Relaxed point defects in HfW7N12 (P-31m)

Each is one defect in a periodic cell, named by the atoms that it adds and removes. Nearby atoms may have rearranged, and its site needn't be the most stable one. Unless it was free, the lattice is the bulk crystal's, which may come from another functional.

One interstitial H atom (HHf3N36W21), relaxed in r2SCAN with the lattice free:
61
Lattice="-7.5167 -4.3362 0.0374 0 -8.6723 0 12.4763 21.6808 10.2946" pbc="T T T"
Hf -0.207 -8.688 0.058
N -4.168 -4.352 1.426
N 0.853 -4.352 1.429
N 0.759 -1.417 1.428
N 0.759 1.386 1.428
N -4.231 -7.278 1.465
N -1.722 -5.762 1.452
N -1.722 -2.941 1.452
N -4.231 -1.425 1.465
N -1.704 -0.016 1.458
W -3.405 -5.848 2.678
W -0.801 -4.352 2.675
W -3.405 -2.855 2.678
W 1.602 -2.847 2.653
W -0.901 -1.517 2.689
W -3.322 -0.016 2.702
W 1.694 -0.016 2.653
W -0.901 1.486 2.689
W 1.602 2.816 2.653
N -1.727 -2.962 3.949
N 0.775 -1.401 3.931
N -1.64 -0.016 3.95
N 3.368 -0.016 3.908
N 0.775 1.37 3.931
N -1.727 2.93 3.949
N 3.28 2.917 3.919
N 0.867 4.32 3.926
N 3.28 5.724 3.919
W 2.483 4.321 5.134
W 4.974 8.657 5.136
W -0.029 -0.016 5.193
N 1.684 2.922 6.381
N 4.09 4.321 6.383
N 1.684 5.719 6.381
N 6.682 5.72 6.379
N 4.187 7.266 6.387
N 1.585 8.657 6.405
N 6.587 8.657 6.416
N 4.187 10.048 6.387
N 6.682 11.593 6.379
W 8.3 8.657 7.584
W 8.363 11.489 7.635
W 5.752 12.993 7.649
W 8.363 14.497 7.635
W 3.349 5.816 7.651
W 5.852 7.151 7.663
W 3.267 8.657 7.65
W 5.852 10.162 7.663
W 3.349 11.498 7.651
N 9.184 10.055 8.842
N 9.184 15.931 8.842
N 4.169 7.237 8.888
N 6.656 8.657 8.925
N 4.169 10.076 8.888
N 6.683 11.587 8.872
N 4.11 12.993 8.885
N 9.114 12.993 8.861
N 6.683 14.399 8.872
H 7.115 17.329 9.848
Hf 7.466 12.993 10.314
Hf 10.018 17.329 10.295
